Relaxed structures from a DFT study of gaseous BCl2(NCO); name: dichloro(isocyanato)borane

They can include metastable forms and fragments. An ion may have rearranged or come apart. Learned potentials proposed many of the starting structures.

The neutral form of BCl2(NCO) (1 B, 1 C, 2 Cl, 1 N and 1 O atoms, singlet), relaxed in ωB97X-D3(BJ):
6
pbc="F F F"
B 0.821 -0.341 -0.352
Cl 1.621 -1.841 -0.741
Cl 1.654 1.173 -0.642
O -2.25 1.001 0.968
C -1.36 0.373 0.578
N -0.485 -0.364 0.189

The cation of BCl2(NCO) (1 B, 1 C, 2 Cl, 1 N and 1 O atoms, charge +1, doublet), relaxed in ωB97X-D3(BJ):
6
pbc="F F F"
B 0.811 -0.188 -0.196
Cl 1.697 -1.716 -0.415
Cl 2.242 0.813 -0.543
O -2.689 0.623 0.651
C -1.607 0.37 0.39
N -0.454 0.099 0.113

The anion of BCl2(NCO) (1 B, 1 C, 2 Cl, 1 N and 1 O atoms, charge -1, doublet), relaxed in ωB97X-D3(BJ):
6
pbc="F F F"
B 1.025 -0.322 -0.149
Cl 1.057 -2.004 -0.926
Cl 1.926 0.944 -1.158
O -2.356 0.816 1.239
C -1.331 0.46 0.742
N -0.32 0.106 0.252

The neutral form of BCl(NCO) (1 B, 1 C, 1 Cl, 1 N and 1 O atoms, doublet), relaxed in ωB97X-D3(BJ):
5
pbc="F F F"
B 0.888 -0.145 -0.887
Cl 0.659 -0.364 -2.589
O -0.905 0.326 2.255
C -0.495 0.172 1.182
N -0.147 0.011 0.039

The cation of BCl(NCO) (1 B, 1 C, 1 Cl, 1 N and 1 O atoms, charge +1, singlet), relaxed in ωB97X-D3(BJ):
5
pbc="F F F"
B 0.411 -0.006 -1.096
Cl 0.982 -0.017 -2.616
O -0.873 0.013 2.328
C -0.476 0.008 1.268
N -0.044 0.003 0.116

The anion of BCl(NCO) (1 B, 1 C, 1 Cl, 1 N and 1 O atoms, charge -1, singlet), relaxed in ωB97X-D3(BJ):
5
pbc="F F F"
B 1.229 0.025 -0.782
Cl 0.559 -0.55 -2.475
O -1.223 0.315 2.084
C -0.586 0.178 1.091
N 0.021 0.033 0.083
